Relaxed structures from a DFT study of these cases:
- a Ga dangling bond (backed by two As and one O) with added H near the interface of Al2O3 on Ga-terminated GaAs(001)
- a Ga dangling bond (backed by two As and one O) near the interface of Al2O3 on Ga-terminated GaAs(001)

They can include metastable forms and reference structures, such as a clean host or a free molecule. Learned potentials proposed many of the starting structures, and made any amorphous part.

A periodic cell (Al56As48Ga56H3O95, net moment 1 μB), relaxed in r2SCAN:
258
Lattice="11.3358 0 0 0 11.3358 0 -0.0466 0.1965 31.2178" pbc="T T T"
Ga 8.641 8.687 0.152
Ga 2.561 8.808 0.231
Ga 8.151 2.732 0.26
O 1.716 4.076 0.253
Ga 5.777 5.489 0.321
Ga 0.117 11.246 0.307
Ga 5.254 0.45 0.488
Ga 2.846 2.89 0.983
As 9.805 4.279 1.375
As 1.243 7.137 1.462
As 7.048 7.251 1.479
As 4.086 10.039 1.703
As 9.87 10.05 1.721
As 1.32 1.32 1.911
As 6.956 1.431 1.862
As 4.355 4.425 1.95
Ga 8.445 5.722 2.903
Ga 11.205 2.952 2.988
Ga 2.674 5.825 3.024
Ga 11.263 8.52 3.022
Ga 5.591 8.585 2.996
Ga 8.437 0.028 3.196
Ga 5.688 2.931 3.306
Ga 2.766 11.33 3.291
As 1.313 4.335 4.445
As 9.83 7.113 4.431
As 4.141 7.204 4.448
As 9.833 1.547 4.506
As 7.126 4.388 4.534
As 1.277 9.909 4.549
As 6.982 9.939 4.522
As 4.191 1.488 4.603
Ga 5.573 5.743 5.841
Ga 11.243 0.082 5.908
Ga 2.726 2.927 5.927
Ga 11.248 5.74 5.891
Ga 8.418 8.515 5.9
Ga 2.727 8.556 5.927
Ga 5.609 0.051 5.975
Ga 8.461 2.937 5.971
As 1.329 1.489 7.347
As 4.177 4.346 7.311
As 1.328 7.141 7.345
As 6.988 7.091 7.296
As 4.112 9.99 7.316
As 9.832 9.979 7.315
As 7.026 1.505 7.361
As 9.872 4.345 7.372
Ga 5.434 8.424 8.6
Ga 8.545 0.165 8.737
Ga 2.747 0.068 8.779
Ga 5.586 2.929 8.756
Ga 11.297 2.942 8.774
Ga 2.762 5.741 8.75
Ga 8.41 5.729 8.772
Ga 11.266 8.594 8.761
H 6.427 9.387 9.497
As 4.187 1.493 10.171
As 9.914 1.542 10.207
As 1.373 4.342 10.162
As 7.006 4.32 10.21
As 4.132 7.149 10.203
As 9.827 7.182 10.166
As 1.343 9.998 10.222
As 7.407 10.377 10.537
Ga 11.294 5.776 11.543
Ga 2.76 2.917 11.57
Ga 8.412 2.873 11.634
Ga 5.609 5.789 11.605
Ga 11.294 0.106 11.658
Ga 5.618 0.175 11.677
Ga 2.768 8.594 11.668
Ga 8.525 8.589 11.7
As 9.898 4.329 12.926
As 4.156 4.351 12.953
As 6.982 7.259 13.042
As 4.256 10.036 13.041
As 1.389 1.542 13.057
As 1.329 7.136 13.052
As 9.936 9.988 13.113
As 6.997 1.518 13.162
Ga 8.492 5.777 14.247
Ga 2.899 0.175 14.441
Ga 5.497 2.998 14.443
Ga 11.282 2.995 14.44
Ga 2.779 5.705 14.439
Ga 0.02 8.602 14.541
Ga 8.439 11.326 14.508
Ga 5.548 8.615 14.602
As 7.006 4.48 15.604
As 9.879 1.504 15.805
As 9.844 7.058 15.826
As 1.618 9.987 15.807
As 4.001 7.192 15.895
As 4.125 1.666 15.998
As 1.363 4.323 15.957
As 7.088 9.963 16.091
Ga 8.227 2.905 16.891
Ga 0.229 0.202 16.978
Ga 5.622 5.837 17.056
Ga 5.813 0.407 17.226
Ga 0.165 5.985 17.323
Ga 8.214 8.029 17.348
Ga 2.381 2.727 17.606
Ga 2.654 8.585 17.689
O 6.997 1.789 17.885
O 0.909 7.687 17.905
H 5.032 4.766 18.047
O 6.669 7.176 17.959
O 1.288 1.248 18.197
O 11.166 10.416 18.428
O 8.707 3.705 18.458
O 4.316 8.401 18.649
O 4.787 11.237 18.692
Al 11.11 8.71 18.813
O 11.257 5.093 18.926
O 9.434 8.011 18.864
O 2.827 3.894 19.001
O 2.315 9.988 19.23
Al 7.546 2.441 19.5
Al 5.824 7.63 19.547
Al 1.118 11.299 19.561
Al 10.031 3.882 19.678
Al 4.017 9.759 19.793
Al 5.21 0.795 20.11
O 6.39 3.786 20.081
Al 4.389 4.054 20.08
Al 1.388 4.758 20.123
O 4.925 6.069 20.224
O 6.923 0.762 20.317
O 9.134 2.314 20.312
O 0.342 3.175 20.348
O 1.886 6.607 20.281
O 7.346 6.917 20.406
O 6.076 9.314 20.438
Al 8.886 7.692 20.583
O -0.015 8.605 20.591
O 4.353 2.239 20.694
Al 7.236 5.205 20.809
O 10.899 11.288 20.775
O 9.05 4.919 20.862
O 1.859 0.89 21.006
Al 3.469 6.703 21.04
O 8.74 9.372 21.115
O 3.833 8.454 21.167
Al 7.335 10.507 21.202
O 4.284 11.023 21.188
O 3.085 4.661 21.272
Al 9.74 1.133 21.356
Al 0.58 7.08 21.41
Al 10.407 9.808 21.592
Al 0.901 2.216 21.669
O 0.318 5.297 21.657
Al 3.39 1.193 21.827
O 9.894 7.14 22.052
O 8.57 0.248 22.228
Al 5.021 9.284 22.25
Al 9.998 5.264 22.394
O 6.761 5.212 22.526
O 10.773 1.85 22.623
O 2.169 2.746 22.818
O 6.472 10.335 22.842
O 3.545 6.556 22.914
Al 2.978 4.49 23.03
O 1.055 7.688 23.021
O 6.037 7.876 23.031
O 6.676 2.114 23.258
O 9.026 3.856 23.314
Al 5.39 6.189 23.323
O 10.752 9.694 23.326
O 3.986 0.855 23.465
Al 7.234 3.798 23.506
O 4.628 4.373 23.617
O 3.727 9.41 23.61
Al 7.658 0.348 23.755
Al 10.651 7.622 23.826
Al 2.65 7.922 23.798
Al 9.843 2.458 24.005
O 10.638 5.827 24.029
Al 7.139 8.859 24.086
O 1.49 0.693 24.281
Al 5.338 1.625 24.274
Al 0.378 10.674 24.474
Al 3.078 10.898 24.464
Al 1.541 2.575 24.613
O 2.025 4.446 24.558
O 8.244 10.191 24.568
O 8.769 7.808 24.678
O 8.76 1.395 24.84
O 11.16 3.084 24.964
O 1.758 9.692 25.021
O 5.295 6.286 25.078
O 6.418 0.498 25.208
O 6.815 4.213 25.153
Al 5.004 4.456 25.406
Al 10.87 4.804 25.4
O 4.682 2.649 25.521
O 2.324 7.184 25.473
Al 9.477 9.384 25.505
O 11.014 8.171 25.572
O 6.111 8.955 25.62
O 10.604 10.78 25.826
O 3.982 11.394 25.946
Al 2.242 5.462 26.018
Al 1.329 8.463 26.233
O 9.388 5.126 26.329
Al 5.85 7.334 26.342
Al 7.788 1.15 26.418
O 2.029 2.307 26.376
Al 5.644 10.522 26.371
Al 8.958 7.095 26.498
Al 3.704 1.732 26.608
O 3.751 4.862 26.647
Al 7.601 4.567 26.71
O 0.623 5.233 26.74
O 7.335 6.502 26.817
O 7.919 2.78 27.04
O 8.867 8.907 27.094
O 4.607 7.228 27.584
Al 10.535 11.087 27.554
O 6.675 11.49 27.61
O 9.07 0.682 27.801
Al 0.86 2.297 27.771
O 6.047 4.523 27.794
O 2.082 9.01 27.757
O 4.826 9.83 27.847
O 0.699 0.552 28.017
O 10.671 3.157 27.988
O 9.944 6.914 27.99
Al 10.399 5.171 28.095
O 4.348 1.677 28.224
Al 4.505 5.532 28.261
Al 9.011 2.649 28.429
Al 3.741 8.531 28.391
O 11.002 9.695 28.508
O 8.626 4.511 28.749
Al 9.649 8.543 28.761
Al 4.825 11.308 28.769
Al 1.418 10.348 28.915
O 1.855 2.832 29.122
O 3.037 5.37 29.128
Al 7.685 11.449 29.215
Al 6.948 4.854 29.288
O 3.017 11.284 29.289
Al 3.13 1.711 29.536
O 0.097 5.341 29.577
O 5.684 6.032 29.728
O 8.414 9.833 29.702
Al 1.708 4.569 29.796
O 8.278 1.84 29.875
O 3.51 8.469 30.07
O 6.002 11.437 30.082
H 10.768 0.949 30.386
O 9.768 7.716 30.464
O 1.165 10.134 30.7
O 6.889 4.209 30.919
O 3.93 1.956 31.061
Ga 10.845 6.251 31.131

A periodic cell (Al56As48Ga56H3O95, charge -1), relaxed in r2SCAN:
258
Lattice="11.3358 0 0 0 11.3358 0 -0.0466 0.1965 31.2178" pbc="T T T"
O 1.753 4.088 0.243
Ga 8.668 8.694 0.17
Ga 2.576 8.815 0.243
Ga 8.171 2.745 0.272
Ga 5.793 5.495 0.336
Ga 0.13 11.246 0.32
Ga 5.272 0.466 0.502
Ga 2.869 2.904 0.996
As 9.821 4.286 1.392
As 1.262 7.144 1.47
As 7.065 7.26 1.483
As 4.103 10.051 1.708
As 9.896 10.053 1.746
As 1.338 1.329 1.91
As 6.971 1.456 1.873
As 4.374 4.438 1.971
Ga 8.459 5.737 2.931
Ga 11.226 2.952 3.012
Ga 2.684 5.836 3.049
Ga 5.613 8.598 3.008
Ga 11.299 8.519 3.06
Ga 8.456 0.051 3.207
Ga 5.713 2.956 3.343
Ga 2.783 11.344 3.303
As 9.871 7.099 4.449
As 9.845 1.566 4.525
As 1.325 4.344 4.461
As 4.155 7.223 4.454
As 7.003 9.96 4.521
As 4.207 1.5 4.614
As 7.153 4.412 4.574
As 1.323 9.915 4.584
Ga 11.261 0.093 5.919
Ga 2.74 2.94 5.944
Ga 5.585 5.782 5.866
Ga 8.461 8.532 5.88
Ga 5.625 0.066 5.992
Ga 8.545 3.003 6.038
Ga 11.219 5.669 5.963
Ga 2.788 8.574 5.985
As 7.06 1.518 7.341
As 4.196 4.359 7.326
As 1.351 7.133 7.332
As 6.964 7.209 7.267
As 9.852 9.985 7.318
As 1.325 1.508 7.355
As 4.175 10.015 7.392
As 9.765 4.473 7.513
Ga 5.593 2.894 8.746
Ga 11.218 2.961 8.723
Ga 11.312 8.597 8.747
Ga 2.75 0.095 8.78
Ga 8.459 0.082 8.756
Ga 2.776 5.76 8.767
Ga 5.617 8.581 8.785
Ga 8.021 6.14 9.187
As 1.375 4.302 10.138
H 7.049 7.092 10.141
As 4.19 1.486 10.184
As 9.885 1.469 10.19
As 4.168 7.182 10.199
As 9.944 7.212 10.211
As 1.366 10 10.223
As 7.055 10.015 10.167
As 6.982 4.212 10.255
Ga 0.003 5.74 11.545
Ga 5.647 0.074 11.581
Ga 11.289 0.083 11.647
Ga 8.427 2.806 11.629
Ga 2.763 2.911 11.569
Ga 5.636 5.784 11.584
Ga 8.454 8.586 11.593
Ga 2.774 8.575 11.667
As 9.896 4.305 12.909
As 1.384 1.526 13.045
As 4.145 4.353 12.953
As 6.995 7.248 13.049
As 4.263 10.02 13.037
As 6.993 1.436 13.115
As 1.336 7.117 13.062
As 9.872 9.981 13.062
Ga 8.49 5.753 14.234
Ga 2.892 0.154 14.422
Ga 5.483 2.944 14.386
Ga 11.275 2.975 14.424
Ga 2.774 5.682 14.449
Ga 11.306 8.589 14.488
Ga 8.438 11.307 14.508
Ga 5.558 8.592 14.593
As 6.996 4.428 15.569
As 9.876 1.489 15.806
As 9.839 7.036 15.819
As 1.59 9.964 15.774
As 4.013 7.164 15.898
As 4.123 1.639 15.985
As 1.35 4.303 15.958
As 7.088 9.945 16.097
Ga 8.223 2.888 16.886
Ga 0.23 0.188 16.967
Ga 5.634 5.797 17.044
Ga 5.812 0.391 17.216
Ga 0.161 5.972 17.315
Ga 8.215 8.012 17.338
Ga 2.385 2.718 17.592
Ga 2.666 8.554 17.649
O 6.99 1.778 17.892
O 0.916 7.669 17.903
O 6.678 7.14 17.956
H 5.049 4.736 18.057
O 1.292 1.236 18.19
O 11.168 10.407 18.427
O 8.704 3.695 18.456
O 4.324 8.39 18.648
O 4.791 11.218 18.69
Al 11.121 8.698 18.804
O 11.255 5.087 18.929
O 9.442 8.001 18.861
O 2.825 3.882 19.001
O 2.314 9.979 19.222
Al 7.549 2.435 19.497
Al 5.831 7.619 19.534
Al 1.124 11.291 19.549
Al 10.032 3.875 19.673
Al 4.009 9.747 19.781
Al 5.219 0.78 20.101
O 6.396 3.777 20.089
Al 4.394 4.044 20.069
Al 1.391 4.748 20.114
O 4.936 6.063 20.224
O 6.929 0.75 20.321
O 9.137 2.308 20.313
O 0.344 3.167 20.348
O 1.893 6.594 20.28
O 7.355 6.912 20.406
O 6.085 9.3 20.446
Al 8.896 7.688 20.576
O -0.006 8.595 20.587
O 4.362 2.225 20.685
Al 7.241 5.201 20.808
O 10.907 11.284 20.773
O 9.055 4.912 20.863
O 1.866 0.883 21.004
Al 3.477 6.695 21.036
O 8.751 9.366 21.115
O 3.831 8.447 21.166
Al 7.344 10.498 21.202
O 4.291 11.01 21.186
O 3.1 4.653 21.271
Al 9.748 1.127 21.355
Al 0.589 7.072 21.406
Al 10.42 9.801 21.586
Al 0.909 2.21 21.667
O 0.326 5.289 21.657
Al 3.401 1.181 21.818
O 9.901 7.134 22.05
O 8.577 0.244 22.229
Al 5.029 9.28 22.237
Al 10.006 5.26 22.391
O 6.771 5.21 22.528
O 10.78 1.844 22.623
O 2.174 2.745 22.818
O 6.48 10.33 22.843
O 3.553 6.55 22.913
Al 2.989 4.486 23.029
O 1.063 7.683 23.018
O 6.043 7.874 23.032
O 6.684 2.112 23.261
O 9.034 3.853 23.315
Al 5.399 6.187 23.322
O 10.763 9.691 23.321
O 3.996 0.853 23.461
Al 7.243 3.797 23.508
O 4.638 4.369 23.619
O 3.736 9.407 23.606
Al 7.666 0.346 23.755
Al 10.658 7.619 23.824
Al 2.66 7.918 23.792
Al 9.853 2.455 24.004
O 10.646 5.824 24.027
Al 7.142 8.862 24.084
O 1.499 0.691 24.28
Al 5.346 1.622 24.275
Al 0.387 10.671 24.471
Al 3.088 10.894 24.46
Al 1.55 2.575 24.612
O 2.036 4.445 24.558
O 8.254 10.19 24.569
O 8.779 7.808 24.679
O 8.771 1.392 24.84
O 11.168 3.083 24.963
O 1.767 9.69 25.017
O 5.307 6.285 25.076
O 6.427 0.497 25.208
O 6.828 4.213 25.156
Al 5.017 4.454 25.408
Al 10.878 4.804 25.401
O 4.692 2.646 25.523
O 2.334 7.183 25.471
Al 9.486 9.382 25.506
O 11.025 8.169 25.569
O 6.118 8.958 25.621
O 10.614 10.777 25.824
O 3.991 11.393 25.942
Al 2.252 5.461 26.021
Al 1.339 8.462 26.232
O 9.397 5.129 26.328
Al 5.86 7.335 26.34
Al 7.802 1.146 26.42
O 2.038 2.306 26.374
Al 5.655 10.525 26.378
Al 8.967 7.096 26.501
Al 3.712 1.729 26.609
O 3.763 4.862 26.642
Al 7.612 4.567 26.718
O 0.632 5.233 26.739
O 7.344 6.504 26.818
O 7.927 2.778 27.037
O 8.877 8.908 27.096
O 4.619 7.234 27.582
Al 10.549 11.088 27.554
O 6.697 11.486 27.609
O 9.089 0.688 27.798
Al 0.869 2.299 27.773
O 6.051 4.524 27.791
O 2.093 9.014 27.754
O 4.832 9.837 27.851
O 0.711 0.554 28.017
O 10.678 3.16 27.988
O 9.953 6.916 27.992
Al 10.404 5.173 28.102
O 4.357 1.673 28.225
Al 4.508 5.538 28.261
Al 9.018 2.647 28.429
Al 3.749 8.532 28.392
O 11.014 9.695 28.504
O 8.624 4.514 28.735
Al 9.658 8.546 28.769
Al 4.822 11.306 28.787
Al 1.427 10.347 28.924
O 1.87 2.842 29.115
O 3.013 5.405 29.088
Al 7.694 11.452 29.224
Al 6.947 4.852 29.29
O 3.02 11.293 29.296
Al 3.14 1.721 29.544
O 0.096 5.338 29.584
O 5.671 6.018 29.732
O 8.43 9.839 29.708
Al 1.715 4.582 29.79
O 8.285 1.845 29.874
O 3.52 8.487 30.069
O 6.013 11.443 30.086
H 10.777 0.94 30.39
O 9.783 7.721 30.466
O 1.174 10.132 30.703
O 6.907 4.218 30.922
O 3.951 1.973 31.059
Ga 10.857 6.254 31.15

A periodic cell (Al56As48Ga56H3O95, charge -1), relaxed in r2SCAN:
258
Lattice="11.3358 0 0 0 11.3358 0 -0.0466 0.1965 31.2178" pbc="T T T"
O 1.741 4.085 0.247
Ga 8.67 8.693 0.164
Ga 2.579 8.819 0.242
Ga 8.17 2.744 0.273
Ga 5.799 5.503 0.332
Ga 0.135 11.251 0.318
Ga 5.273 0.47 0.5
Ga 2.868 2.905 0.991
As 9.824 4.289 1.387
As 1.267 7.148 1.475
As 7.071 7.265 1.485
As 4.108 10.054 1.709
As 9.897 10.054 1.737
As 1.342 1.331 1.912
As 6.971 1.457 1.88
As 4.375 4.441 1.959
Ga 8.467 5.74 2.925
Ga 11.229 2.959 3.003
Ga 2.701 5.841 3.049
Ga 5.619 8.604 3.011
Ga 11.299 8.529 3.055
Ga 8.454 0.036 3.204
Ga 5.705 2.964 3.34
Ga 2.787 11.346 3.304
As 9.86 7.119 4.449
As 9.853 1.551 4.506
As 1.337 4.344 4.454
As 4.174 7.224 4.462
As 7.004 9.956 4.537
As 4.207 1.506 4.617
As 7.142 4.433 4.566
As 1.32 9.92 4.579
Ga 11.263 0.091 5.927
Ga 11.271 5.733 5.92
Ga 5.607 5.807 5.906
Ga 8.448 8.528 5.918
Ga 5.619 0.069 6
Ga 2.747 2.946 5.955
Ga 8.485 2.949 5.97
Ga 2.79 8.577 5.968
As 4.204 4.367 7.332
As 1.371 7.149 7.34
As 9.858 9.989 7.329
As 1.344 1.496 7.36
As 7.046 1.531 7.352
As 9.88 4.335 7.38
As 7.019 7.171 7.363
As 4.179 9.993 7.38
Ga 2.769 0.078 8.794
Ga 8.476 0.113 8.75
Ga 5.608 2.935 8.779
Ga 11.268 2.905 8.793
Ga 2.793 5.766 8.779
Ga 8.442 5.757 8.808
Ga -0.012 8.605 8.762
Ga 5.624 8.597 8.814
As 9.951 7.144 10.138
As 7 10.119 10.133
As 4.187 1.509 10.187
As 9.878 1.469 10.224
As 1.382 4.319 10.155
As 7.021 4.321 10.225
As 4.173 7.194 10.218
As 1.357 10.016 10.241
H 7.101 7.24 10.258
Ga 8.037 8.213 11.218
Ga 5.626 0.118 11.613
Ga 8.404 2.847 11.624
Ga 2.736 2.892 11.581
Ga 0.003 5.753 11.56
Ga 5.619 5.799 11.634
Ga 2.765 8.584 11.679
Ga 11.219 11.353 11.717
As 4.135 4.327 12.949
As 9.892 4.315 12.917
As 9.739 9.82 12.93
As 1.352 1.505 13.044
As 4.256 10.029 13.049
As 7.005 1.451 13.123
As 1.328 7.132 13.074
As 6.939 7.223 13.149
Ga 8.495 5.751 14.268
Ga 2.872 0.156 14.431
Ga 5.485 2.941 14.397
Ga 11.263 2.967 14.43
Ga 2.768 5.682 14.443
Ga 11.255 8.641 14.444
Ga 8.48 11.247 14.44
Ga 5.529 8.616 14.643
As 6.994 4.418 15.587
As 9.862 1.461 15.785
As 9.844 7.053 15.823
As 1.573 9.955 15.768
As 3.994 7.154 15.916
As 4.117 1.637 15.989
As 1.341 4.303 15.954
As 7.096 9.96 16.093
Ga 8.223 2.861 16.883
Ga 0.225 0.186 16.962
Ga 5.63 5.793 17.053
Ga 5.811 0.388 17.216
Ga 0.155 5.976 17.313
Ga 8.208 8.016 17.334
Ga 2.377 2.719 17.588
Ga 2.655 8.551 17.649
O 6.982 1.773 17.901
O 0.909 7.67 17.911
O 6.674 7.14 17.958
H 5.043 4.731 18.07
O 1.284 1.239 18.189
O 11.161 10.411 18.429
O 8.711 3.676 18.451
O 4.319 8.39 18.652
O 4.789 11.214 18.691
Al 11.113 8.703 18.804
O 11.253 5.086 18.927
O 9.435 8.006 18.863
O 2.817 3.882 19
O 2.308 9.982 19.223
Al 7.55 2.436 19.499
Al 5.829 7.622 19.534
Al 1.118 11.295 19.546
Al 10.031 3.875 19.672
Al 4.001 9.749 19.779
Al 5.22 0.779 20.098
O 6.398 3.78 20.09
Al 4.392 4.044 20.061
Al 1.389 4.748 20.109
O 4.938 6.067 20.227
O 6.929 0.749 20.327
O 9.13 2.315 20.329
O 1.893 6.595 20.278
O 0.34 3.168 20.35
O 7.353 6.916 20.409
O 6.083 9.301 20.454
Al 8.894 7.69 20.577
O -0.01 8.597 20.588
O 4.362 2.225 20.68
Al 7.238 5.205 20.807
O 10.904 11.287 20.777
O 9.054 4.917 20.86
O 1.864 0.885 21.004
Al 3.477 6.696 21.032
O 8.748 9.368 21.121
O 3.824 8.45 21.169
Al 7.343 10.5 21.205
O 4.29 11.011 21.186
O 3.101 4.654 21.268
Al 9.746 1.129 21.36
Al 0.589 7.074 21.404
Al 10.418 9.803 21.587
Al 0.908 2.211 21.667
O 0.325 5.292 21.657
Al 3.401 1.181 21.813
O 9.899 7.137 22.053
O 8.578 0.245 22.235
Al 5.027 9.283 22.232
Al 10.005 5.263 22.389
O 6.771 5.213 22.529
O 10.782 1.844 22.628
O 2.171 2.749 22.818
O 6.479 10.333 22.848
O 3.553 6.55 22.912
Al 2.987 4.487 23.024
O 1.063 7.686 23.016
O 6.04 7.877 23.032
O 6.685 2.114 23.262
O 9.034 3.856 23.316
Al 5.398 6.19 23.318
O 10.76 9.693 23.325
O 3.994 0.857 23.459
Al 7.243 3.8 23.506
O 4.637 4.37 23.617
O 3.735 9.41 23.606
Al 7.665 0.35 23.757
Al 10.659 7.621 23.822
Al 2.661 7.92 23.786
Al 9.852 2.458 24.005
O 10.646 5.826 24.028
Al 7.139 8.868 24.082
O 1.499 0.695 24.282
Al 5.344 1.627 24.272
Al 0.386 10.676 24.471
Al 3.087 10.898 24.459
Al 1.549 2.578 24.61
O 2.038 4.448 24.558
O 8.25 10.194 24.575
O 8.778 7.811 24.68
O 8.769 1.397 24.844
O 11.168 3.086 24.966
O 1.766 9.696 25.019
O 5.305 6.286 25.075
O 6.425 0.503 25.211
O 6.825 4.213 25.156
Al 5.013 4.456 25.403
Al 10.879 4.806 25.4
O 4.689 2.649 25.521
O 2.336 7.187 25.468
Al 9.486 9.385 25.503
O 11.025 8.171 25.57
O 6.116 8.96 25.621
O 10.613 10.781 25.824
O 3.99 11.395 25.943
Al 2.254 5.465 26.016
Al 1.34 8.465 26.229
O 9.397 5.129 26.33
Al 5.859 7.336 26.337
Al 7.8 1.151 26.42
O 2.038 2.309 26.374
Al 5.653 10.527 26.374
Al 8.968 7.099 26.498
Al 3.712 1.731 26.607
O 3.763 4.867 26.646
Al 7.611 4.569 26.714
O 0.634 5.236 26.739
O 7.345 6.506 26.815
O 7.929 2.782 27.043
O 8.879 8.911 27.096
O 4.62 7.234 27.583
Al 10.547 11.09 27.554
O 6.691 11.491 27.612
O 9.086 0.688 27.802
Al 0.871 2.301 27.771
O 6.057 4.527 27.798
O 2.094 9.015 27.754
O 4.835 9.839 27.851
O 0.711 0.556 28.016
O 10.681 3.162 27.99
O 9.953 6.917 27.991
Al 10.408 5.176 28.1
O 4.359 1.679 28.222
Al 4.517 5.539 28.262
Al 9.021 2.652 28.432
Al 3.751 8.536 28.391
O 11.015 9.698 28.506
O 8.635 4.516 28.746
Al 9.661 8.547 28.765
Al 4.834 11.312 28.78
Al 1.43 10.35 28.92
O 1.869 2.841 29.117
O 3.038 5.388 29.112
Al 7.698 11.454 29.222
Al 6.957 4.858 29.292
O 3.026 11.293 29.292
Al 3.143 1.721 29.54
O 0.106 5.346 29.58
O 5.69 6.034 29.731
O 8.431 9.84 29.708
Al 1.72 4.579 29.793
O 8.29 1.846 29.878
O 3.519 8.483 30.069
O 6.016 11.447 30.087
H 10.783 0.948 30.391
O 9.789 7.722 30.465
O 1.178 10.137 30.702
O 6.908 4.22 30.923
O 3.951 1.973 31.058
Ga 10.865 6.257 31.145
